Relaxed crystal structures

NbHSe2 (P63/mmc), relaxed in optB86b-vdW:
{"group": "P6_3/mmc", "cell": {"a": 3.422, "c": 13.442}, "sites": [["H", "2d", "1/3", "2/3", 0.75], ["Nb", "2b", 0, 0, 0.25], ["Se", "4f", "1/3", "2/3", 0.1184]]}

NbHSeS (P63mc), relaxed in optB86b-vdW:
{"group": "P6_3mc", "cell": {"a": 3.375, "c": 12.999}, "sites": [["H", "2b", "1/3", "2/3", 0.75], ["Nb", "2a", 0, 0, 0.2563], ["Se", "2b", "1/3", "2/3", 0.1177], ["S", "2b", "1/3", "2/3", 0.3799]]}

NbWHSe4 (P-6m2), relaxed in optB86b-vdW:
{"group": "P-6m2", "cell": {"a": 3.37, "c": 13.347}, "sites": [["Nb", "1a", 0, 0, 0], ["H", "1e", "2/3", "1/3", 0], ["Se", "2h", "1/3", "2/3", 0.1337], ["W", "1b", 0, 0, 0.5], ["Se", "2i", "2/3", "1/3", 0.3757]]}

NbW2HSe6 (Cm), relaxed in optB86b-vdW:
{"group": "Cm", "cell": {"a": 5.804, "b": 10.029, "c": 6.859, "beta": 106.25}, "sites": [["H", "2a", 0, 0, 0], ["Nb", "2a", 0.3434, 0, -0.0006], ["W", "4b", 0.8406, 0.1665, -0.0009], ["Se", "2a", 0.7616, 0, 0.2606], ["Se", "2a", 0.5883, 0, 0.7381], ["Se", "4b", 0.259, 0.1717, 0.2585], ["Se", "4b", 0.0879, 0.1715, 0.7403]]}

NbReSe4 (Pmma), relaxed in optB86b-vdW:
{"group": "Pmma", "cell": {"a": 13.131, "b": 3.327, "c": 5.753}, "sites": [["Nb", "2e", 0.25, 0, 0.338], ["Re", "2f", 0.25, 0.5, 0.8434], ["Se", "4i", 0.1234, 0, 0.6791], ["Se", "4j", 0.1193, 0.5, 0.1661]]}
